Relaxed structures from a DFT study of the N vacancy at the threading edge (a-type) dislocation in AlN (P63mc)

They can include metastable forms and reference structures, such as a clean host or a free molecule. Learned potentials proposed many of the starting structures, and made any amorphous part.

The defect in the dipole's cell (Al340N339, net moment 1 μB), relaxed in r2SCAN:
679
Lattice="26.4386 0 -0.0002 1.6211 26.9622 -0.0001 0 0 9.9566" pbc="T T T"
Al 20.778 19.011 0.049
Al 20.071 21.793 0.076
N 8.971 9.054 1.82
N 22.154 16.237 1.843
N 23.362 19.085 1.838
N 22.203 0.144 1.903
N 18.933 0.164 1.905
N 15.615 0.336 1.902
N 25.525 0.286 1.897
N 2.407 0.455 1.896
N 12.293 0.542 1.901
N 5.718 0.613 1.898
N 9.002 0.662 1.901
N 20.579 2.808 1.897
N 23.816 2.833 1.896
N 17.337 2.877 1.899
N 0.661 2.958 1.896
N 14.04 3.048 1.9
N 3.979 3.128 1.897
N 7.337 3.319 1.901
N 10.687 3.278 1.901
N 19.015 5.501 1.893
N 22.192 5.476 1.891
N 25.382 5.532 1.893
N 15.814 5.61 1.898
N 2.175 5.67 1.897
N 12.537 5.822 1.905
N 5.476 5.89 1.905
N 8.985 6.243 1.931
N 20.656 8.177 1.882
N 23.719 8.19 1.882
N 17.611 8.259 1.883
N 26.769 8.297 1.882
N 14.618 8.433 1.88
N 3.326 8.49 1.878
N 11.738 8.711 1.857
N 6.192 8.778 1.853
N 19.198 10.931 1.874
N 22.182 10.881 1.873
N 25.162 10.962 1.874
N 16.255 11.103 1.877
N 1.666 11.151 1.876
N 13.355 11.345 1.872
N 4.571 11.394 1.869
N 7.474 11.624 1.855
N 10.468 11.604 1.857
N 20.698 13.586 1.861
N 23.646 13.619 1.864
N 17.778 13.768 1.872
N 26.562 13.818 1.872
N 3.037 14.047 1.873
N 14.878 14.012 1.875
N 5.971 14.243 1.869
N 11.958 14.223 1.87
N 8.968 14.303 1.867
N 19.28 16.389 1.86
N 25.028 16.468 1.862
N 1.5 16.709 1.873
N 16.404 16.683 1.875
N 4.454 16.888 1.874
N 13.465 16.874 1.875
N 7.456 16.98 1.874
N 10.474 16.976 1.875
N 18.085 19.327 1.871
N 26.287 19.352 1.871
N 2.853 19.524 1.878
N 15.078 19.517 1.882
N 5.901 19.634 1.88
N 12.038 19.633 1.882
N 8.972 19.672 1.881
N 20.12 21.842 1.926
N 24.279 21.897 1.882
N 16.912 22.08 1.901
N 27.488 22.092 1.887
N 4.229 22.233 1.887
N 13.727 22.245 1.893
N 7.4 22.317 1.888
N 10.562 22.323 1.889
N 22.197 24.381 1.916
N 18.8 24.585 1.907
N 25.593 24.577 1.9
N 2.473 24.758 1.894
N 15.482 24.794 1.901
N 5.746 24.903 1.893
N 12.22 24.937 1.897
N 8.988 24.973 1.895
Al 22.01 17.982 2.422
Al 19.42 18.174 2.423
Al 18.948 1.979 2.477
Al 22.197 1.959 2.475
Al 15.657 2.137 2.477
Al 25.483 2.079 2.476
Al 2.354 2.244 2.476
Al 12.33 2.347 2.478
Al 5.686 2.416 2.476
Al 9.005 2.476 2.477
Al 20.597 4.608 2.477
Al 23.796 4.633 2.477
Al 0.588 4.748 2.478
Al 17.392 4.677 2.478
Al 14.138 4.841 2.481
Al 3.866 4.914 2.48
Al 7.24 5.114 2.496
Al 10.801 5.064 2.505
Al 19.106 7.298 2.48
Al 22.19 7.272 2.478
Al 25.278 7.328 2.479
Al 16.049 7.404 2.482
Al 1.904 7.459 2.482
Al 13.052 7.592 2.484
Al 4.894 7.65 2.484
Al 10.209 7.9 2.486
Al 7.698 7.951 2.494
Al 20.675 9.966 2.477
Al 23.694 9.98 2.477
Al 17.675 10.052 2.478
Al 26.69 10.092 2.478
Al 14.724 10.232 2.477
Al 3.202 10.286 2.477
Al 6.099 10.546 2.473
Al 11.824 10.493 2.472
Al 8.965 10.752 2.471
Al 19.192 12.71 2.474
Al 22.179 12.657 2.473
Al 25.156 12.746 2.474
Al 1.649 12.947 2.474
Al 16.259 12.898 2.475
Al 13.354 13.137 2.474
Al 4.562 13.179 2.474
Al 7.483 13.372 2.476
Al 10.445 13.355 2.476
Al 20.68 15.341 2.469
Al 23.648 15.385 2.471
Al 17.763 15.554 2.474
Al 26.555 15.609 2.471
Al 3.03 15.839 2.473
Al 14.875 15.809 2.474
Al 5.978 16.015 2.476
Al 11.944 15.998 2.477
Al 8.964 16.072 2.476
Al 24.925 18.239 2.461
Al 1.411 18.5 2.47
Al 16.511 18.478 2.471
Al 4.408 18.671 2.473
Al 13.523 18.659 2.475
Al 7.446 18.76 2.475
Al 10.494 18.756 2.476
Al 23 20.746 2.545
Al 18.471 21.102 2.461
Al 25.982 21.124 2.468
Al 2.685 21.304 2.47
Al 15.27 21.3 2.471
Al 5.837 21.417 2.472
Al 12.122 21.418 2.474
Al 8.981 21.457 2.474
Al 20.428 23.598 2.459
Al 23.966 23.677 2.471
Al 17.087 23.87 2.471
Al 27.308 23.871 2.47
Al 4.145 24.018 2.471
Al 13.815 24.036 2.474
Al 7.381 24.106 2.473
Al 10.594 24.114 2.474
Al 22.182 26.23 2.474
Al 18.859 26.385 2.471
Al 25.52 26.372 2.474
Al 2.407 26.544 2.474
Al 15.535 26.592 2.475
Al 5.714 26.695 2.473
Al 12.246 26.738 2.475
Al 8.989 26.773 2.474
N 10.243 7.818 4.342
N 7.67 7.851 4.343
N 8.963 10.722 4.328
N 20.673 15.337 4.349
N 23.666 15.359 4.348
N 22.144 17.938 4.291
N 19.332 18.18 4.319
N 24.978 18.214 4.333
N 18.946 2.003 4.389
N 22.2 1.981 4.388
N 25.484 2.106 4.385
N 15.652 2.168 4.389
N 2.354 2.272 4.386
N 5.688 2.442 4.391
N 12.323 2.375 4.393
N 9.004 2.499 4.392
N 20.599 4.622 4.382
N 23.796 4.648 4.381
N 17.395 4.693 4.384
N 0.584 4.767 4.381
N 3.86 4.935 4.386
N 14.14 4.863 4.388
N 7.248 5.14 4.394
N 10.776 5.103 4.394
N 19.111 7.296 4.372
N 22.191 7.273 4.372
N 25.273 7.328 4.371
N 16.062 7.397 4.371
N 1.888 7.451 4.369
N 4.86 7.623 4.362
N 13.082 7.569 4.364
N 17.671 10.04 4.366
N 20.674 9.959 4.365
N 23.695 9.972 4.365
N 26.696 10.077 4.365
N 14.719 10.213 4.366
N 3.207 10.265 4.364
N 6.103 10.516 4.352
N 11.819 10.464 4.355
N 22.179 12.647 4.358
N 19.183 12.698 4.359
N 25.17 12.726 4.359
N 1.665 12.923 4.362
N 16.245 12.879 4.364
N 13.339 13.114 4.362
N 4.576 13.156 4.36
N 10.435 13.334 4.352
N 7.489 13.352 4.351
N 17.752 15.54 4.359
N 26.576 15.582 4.357
N 3.046 15.818 4.363
N 14.861 15.785 4.364
N 5.987 16 4.361
N 11.933 15.981 4.362
N 8.963 16.059 4.36
N 1.429 18.485 4.362
N 16.479 18.462 4.362
N 13.511 18.647 4.369
N 4.415 18.663 4.367
N 7.448 18.756 4.368
N 10.49 18.75 4.369
N 22.852 20.731 4.365
N 18.439 21.092 4.384
N 25.943 21.123 4.382
N 2.673 21.31 4.379
N 15.27 21.301 4.382
N 5.833 21.425 4.377
N 12.123 21.423 4.379
N 8.981 21.464 4.377
N 20.427 23.687 4.387
N 23.949 23.686 4.394
N 17.086 23.898 4.394
N 27.298 23.89 4.385
N 4.142 24.038 4.383
N 7.381 24.123 4.382
N 10.594 24.129 4.383
N 13.815 24.054 4.387
N 22.182 26.259 4.398
N 18.852 26.433 4.389
N 25.518 26.398 4.389
N 2.406 26.573 4.385
N 15.53 26.622 4.391
N 5.715 26.721 4.386
N 8.989 26.794 4.387
N 12.243 26.76 4.388
Al 12.546 5.831 4.942
Al 5.459 5.898 4.938
Al 8.975 6.299 4.862
Al 8.968 8.995 4.941
Al 23.455 19.05 4.943
Al 18.928 0.196 4.966
Al 22.205 0.174 4.964
Al 25.525 0.315 4.964
Al 15.607 0.372 4.968
Al 2.407 0.483 4.964
Al 5.719 0.636 4.962
Al 12.29 0.567 4.964
Al 9.002 0.682 4.962
Al 20.579 2.828 4.964
Al 17.335 2.9 4.964
Al 23.818 2.856 4.962
Al 0.66 2.983 4.962
Al 14.037 3.076 4.962
Al 3.976 3.154 4.96
Al 7.336 3.342 4.954
Al 10.685 3.307 4.955
Al 19.019 5.511 4.962
Al 22.193 5.487 4.962
Al 25.378 5.545 4.96
Al 15.822 5.62 4.958
Al 2.163 5.682 4.956
Al 20.657 8.175 4.965
Al 23.719 8.188 4.964
Al 17.614 8.253 4.965
Al 26.766 8.29 4.964
Al 14.624 8.418 4.965
Al 3.319 8.474 4.964
Al 6.197 8.739 4.955
Al 11.735 8.678 4.955
Al 19.192 10.921 4.966
Al 22.181 10.873 4.965
Al 25.169 10.948 4.965
Al 1.677 11.131 4.963
Al 16.245 11.086 4.965
Al 13.341 11.321 4.962
Al 4.583 11.37 4.962
Al 7.484 11.594 4.96
Al 10.454 11.574 4.96
Al 20.692 13.578 4.966
Al 23.656 13.598 4.965
Al 17.765 13.752 4.965
Al 26.579 13.793 4.961
Al 3.054 14.024 4.963
Al 14.86 13.988 4.963
Al 5.984 14.222 4.963
Al 11.942 14.2 4.964
Al 8.967 14.286 4.962
Al 22.167 16.219 4.961
Al 19.272 16.389 4.961
Al 25.051 16.44 4.959
Al 1.516 16.687 4.962
Al 16.386 16.662 4.966
Al 4.465 16.872 4.965
Al 13.453 16.855 4.967
Al 7.46 16.969 4.965
Al 10.47 16.964 4.966
Al 18.022 19.315 4.976
Al 26.311 19.334 4.962
Al 2.86 19.516 4.966
Al 15.06 19.506 4.97
Al 5.904 19.631 4.966
Al 12.033 19.628 4.968
Al 8.972 19.67 4.967
Al 24.219 21.884 4.961
Al 16.894 22.105 4.979
Al 27.469 22.1 4.965
Al 4.224 22.245 4.966
Al 7.399 22.327 4.966
Al 10.563 22.332 4.967
Al 13.727 22.255 4.969
Al 22.188 24.426 4.971
Al 18.781 24.649 4.982
Al 25.583 24.601 4.966
Al 2.469 24.783 4.965
Al 15.478 24.821 4.97
Al 5.746 24.923 4.965
Al 8.988 24.99 4.965
Al 12.219 24.955 4.966
Al 20.822 18.858 5.084
Al 19.944 22.02 5.064
N 11.738 8.711 6.836
N 6.192 8.777 6.832
N 8.971 9.054 6.798
N 13.355 11.345 6.85
N 4.572 11.393 6.848
N 7.474 11.623 6.834
N 10.468 11.603 6.835
N 20.699 13.602 6.841
N 23.649 13.617 6.842
N 17.781 13.777 6.849
N 26.568 13.81 6.849
N 5.972 14.242 6.847
N 11.958 14.222 6.848
N 8.968 14.302 6.845
N 22.17 16.253 6.827
N 19.283 16.431 6.838
N 25.054 16.45 6.841
N 23.512 19.03 6.806
N 20.828 19.061 6.846
N 26.34 19.35 6.849
N 20.03 21.924 6.849
N 22.202 0.145 6.882
N 18.931 0.169 6.883
N 15.611 0.344 6.882
N 25.523 0.283 6.876
N 2.406 0.454 6.874
N 12.292 0.544 6.879
N 5.718 0.614 6.876
N 9.002 0.663 6.879
N 20.579 2.809 6.875
N 23.816 2.833 6.875
N 17.337 2.879 6.878
N 0.66 2.957 6.874
N 3.978 3.128 6.875
N 14.038 3.051 6.879
N 7.337 3.319 6.879
N 10.686 3.279 6.88
N 19.015 5.502 6.871
N 22.192 5.477 6.87
N 25.381 5.532 6.871
N 15.813 5.611 6.876
N 2.175 5.67 6.875
N 12.536 5.824 6.883
N 5.476 5.89 6.884
N 8.985 6.243 6.909
N 20.656 8.179 6.861
N 23.719 8.191 6.861
N 17.612 8.261 6.861
N 26.769 8.296 6.861
N 14.619 8.434 6.859
N 3.327 8.489 6.856
N 19.199 10.936 6.852
N 22.181 10.885 6.851
N 25.162 10.96 6.852
N 1.668 11.148 6.854
N 16.256 11.106 6.855
N 3.039 14.045 6.852
N 14.877 14.01 6.853
N 1.511 16.706 6.852
N 16.394 16.682 6.854
N 4.459 16.888 6.852
N 13.461 16.873 6.854
N 7.458 16.98 6.852
N 10.473 16.975 6.853
N 17.997 19.335 6.852
N 2.873 19.526 6.854
N 15.046 19.52 6.857
N 5.907 19.635 6.857
N 12.027 19.634 6.859
N 8.97 19.673 6.858
N 24.25 21.876 6.857
N 16.889 22.091 6.872
N 27.482 22.091 6.863
N 4.229 22.234 6.865
N 13.72 22.249 6.869
N 7.399 22.318 6.866
N 10.56 22.325 6.867
N 22.187 24.384 6.897
N 18.786 24.613 6.894
N 25.585 24.569 6.879
N 2.471 24.757 6.872
N 15.476 24.8 6.879
N 5.745 24.903 6.871
N 12.218 24.939 6.875
N 8.987 24.974 6.873
Al 8.966 10.752 7.449
Al 20.682 15.368 7.444
Al 23.658 15.382 7.448
Al 17.769 15.567 7.449
Al 18.445 21.101 7.441
Al 25.972 21.114 7.442
Al 2.684 21.304 7.446
Al 5.837 21.418 7.45
Al 27.305 23.868 7.448
Al 4.144 24.019 7.449
Al 18.948 1.981 7.456
Al 22.197 1.958 7.455
Al 15.655 2.142 7.457
Al 25.482 2.078 7.454
Al 2.353 2.243 7.454
Al 12.33 2.348 7.456
Al 5.686 2.416 7.454
Al 9.005 2.476 7.455
Al 20.597 4.609 7.456
Al 23.796 4.633 7.455
Al 0.588 4.748 7.456
Al 17.392 4.679 7.457
Al 14.138 4.843 7.46
Al 3.866 4.913 7.458
Al 7.24 5.114 7.474
Al 10.801 5.065 7.483
Al 19.106 7.299 7.458
Al 22.19 7.273 7.457
Al 25.278 7.328 7.458
Al 16.049 7.406 7.461
Al 1.904 7.459 7.46
Al 4.894 7.65 7.462
Al 13.052 7.593 7.463
Al 10.21 7.9 7.465
Al 7.698 7.951 7.472
Al 20.675 9.969 7.455
Al 23.693 9.981 7.455
Al 17.677 10.055 7.456
Al 26.691 10.09 7.456
Al 14.725 10.234 7.455
Al 3.203 10.284 7.455
Al 6.1 10.545 7.452
Al 11.824 10.492 7.451
Al 19.195 12.719 7.452
Al 22.178 12.663 7.451
Al 25.159 12.743 7.453
Al 1.653 12.942 7.452
Al 16.261 12.902 7.453
Al 13.354 13.136 7.452
Al 4.564 13.177 7.452
Al 7.484 13.371 7.454
Al 10.445 13.355 7.454
Al 26.571 15.595 7.45
Al 3.039 15.835 7.452
Al 14.871 15.805 7.454
Al 5.981 16.014 7.454
Al 11.941 15.996 7.455
Al 8.964 16.071 7.455
Al 22.14 17.991 7.46
Al 19.345 18.223 7.46
Al 25.007 18.219 7.453
Al 1.443 18.498 7.451
Al 16.467 18.479 7.456
Al 4.419 18.671 7.453
Al 13.506 18.659 7.455
Al 7.448 18.76 7.453
Al 10.489 18.756 7.454
Al 22.963 20.657 7.478
Al 15.26 21.301 7.452
Al 12.117 21.419 7.452
Al 8.98 21.458 7.452
Al 20.413 23.609 7.472
Al 23.954 23.658 7.452
Al 17.079 23.875 7.453
Al 13.813 24.038 7.453
Al 7.381 24.107 7.451
Al 10.593 24.115 7.452
Al 22.179 26.231 7.454
Al 18.854 26.398 7.462
Al 25.516 26.367 7.452
Al 2.406 26.543 7.452
Al 15.533 26.596 7.455
Al 5.714 26.695 7.451
Al 12.245 26.739 7.453
Al 8.989 26.773 7.452
N 25.273 7.327 9.349
N 16.062 7.395 9.349
N 1.888 7.451 9.347
N 4.86 7.624 9.34
N 13.082 7.567 9.342
N 10.243 7.818 9.32
N 7.669 7.851 9.321
N 17.67 10.038 9.344
N 20.674 9.958 9.343
N 23.695 9.972 9.343
N 26.695 10.077 9.344
N 14.718 10.211 9.344
N 3.207 10.265 9.343
N 6.102 10.516 9.33
N 11.819 10.464 9.334
N 8.963 10.722 9.306
N 22.179 12.646 9.335
N 19.182 12.696 9.337
N 25.168 12.728 9.338
N 1.665 12.923 9.342
N 16.243 12.876 9.342
N 13.338 13.113 9.341
N 4.576 13.156 9.339
N 10.435 13.334 9.33
N 7.489 13.351 9.329
N 20.672 15.333 9.32
N 23.659 15.364 9.326
N 17.748 15.53 9.334
N 26.575 15.581 9.338
N 3.046 15.817 9.342
N 14.859 15.783 9.344
N 5.987 16 9.339
N 11.932 15.98 9.34
N 8.963 16.059 9.339
N 22.121 17.957 9.329
N 19.301 18.143 9.336
N 24.978 18.212 9.336
N 1.432 18.484 9.345
N 16.463 18.459 9.35
N 13.505 18.647 9.35
N 4.416 18.663 9.347
N 7.447 18.755 9.347
N 10.488 18.75 9.348
N 22.945 20.74 9.298
N 18.945 1.996 9.369
N 22.198 1.977 9.366
N 25.484 2.106 9.363
N 15.655 2.159 9.369
N 2.354 2.273 9.364
N 5.688 2.443 9.369
N 12.324 2.374 9.371
N 9.004 2.499 9.37
N 20.598 4.619 9.36
N 23.796 4.647 9.359
N 17.395 4.69 9.362
N 0.584 4.767 9.359
N 3.86 4.935 9.364
N 14.142 4.86 9.366
N 7.248 5.14 9.373
N 10.777 5.102 9.372
N 19.111 7.295 9.35
N 22.19 7.273 9.35
N 18.389 21.095 9.357
N 25.973 21.126 9.357
N 2.682 21.31 9.356
N 15.258 21.303 9.364
N 5.835 21.425 9.355
N 12.119 21.423 9.358
N 8.981 21.464 9.355
N 20.444 23.594 9.399
N 23.963 23.687 9.373
N 17.078 23.895 9.373
N 27.304 23.893 9.364
N 4.144 24.039 9.361
N 7.381 24.124 9.36
N 10.593 24.13 9.362
N 13.813 24.054 9.366
N 22.179 26.244 9.377
N 18.861 26.404 9.378
N 25.52 26.4 9.366
N 2.407 26.574 9.363
N 15.53 26.62 9.37
N 5.716 26.722 9.364
N 8.989 26.795 9.365
N 12.242 26.761 9.367
Al 8.975 6.299 9.84
Al 18.928 0.185 9.945
Al 22.203 0.168 9.941
Al 25.526 0.316 9.941
Al 15.613 0.358 9.946
Al 2.408 0.484 9.942
Al 5.719 0.637 9.94
Al 12.29 0.566 9.942
Al 9.002 0.682 9.94
Al 20.578 2.824 9.942
Al 17.336 2.897 9.942
Al 23.817 2.855 9.94
Al 0.66 2.984 9.94
Al 14.039 3.071 9.94
Al 3.976 3.154 9.938
Al 7.336 3.342 9.933
Al 10.685 3.306 9.933
Al 19.019 5.509 9.941
Al 22.192 5.486 9.941
Al 25.378 5.544 9.938
Al 15.823 5.619 9.937
Al 2.163 5.682 9.934
Al 12.546 5.829 9.92
Al 5.459 5.898 9.916
Al 20.657 8.175 9.943
Al 23.719 8.188 9.942
Al 17.614 8.252 9.943
Al 26.766 8.29 9.942
Al 14.624 8.417 9.943
Al 3.319 8.474 9.942
Al 6.197 8.739 9.934
Al 11.735 8.677 9.934
Al 8.968 8.995 9.919
Al 19.192 10.919 9.944
Al 22.181 10.873 9.943
Al 25.168 10.949 9.943
Al 1.677 11.131 9.942
Al 16.244 11.084 9.943
Al 13.341 11.321 9.941
Al 4.583 11.37 9.941
Al 7.483 11.594 9.939
Al 10.454 11.573 9.938
Al 20.692 13.577 9.94
Al 23.653 13.603 9.942
Al 17.763 13.748 9.942
Al 26.579 13.793 9.941
Al 3.053 14.024 9.941
Al 14.86 13.986 9.942
Al 5.984 14.222 9.942
Al 11.942 14.2 9.942
Al 8.966 14.286 9.941
Al 22.155 16.227 9.939
Al 19.271 16.377 9.938
Al 25.046 16.438 9.939
Al 1.514 16.686 9.941
Al 16.388 16.658 9.941
Al 4.465 16.872 9.944
Al 13.453 16.855 9.945
Al 7.46 16.969 9.944
Al 10.469 16.964 9.944
Al 23.444 19.074 9.912
Al 18.017 19.318 9.939
Al 26.312 19.34 9.939
Al 2.861 19.517 9.946
Al 15.055 19.509 9.95
Al 5.904 19.631 9.946
Al 12.03 19.629 9.948
Al 8.971 19.671 9.946
Al 24.254 21.884 9.916
Al 27.483 22.103 9.94
Al 4.228 22.245 9.944
Al 7.4 22.327 9.944
Al 10.562 22.332 9.945
Al 13.723 22.256 9.947
Al 22.189 24.399 9.945
Al 25.588 24.604 9.941
Al 2.472 24.785 9.943
Al 15.479 24.818 9.947
Al 5.747 24.924 9.943
Al 8.988 24.991 9.943
Al 12.219 24.955 9.944
Al 16.895 22.101 9.951
Al 18.802 24.589 9.952
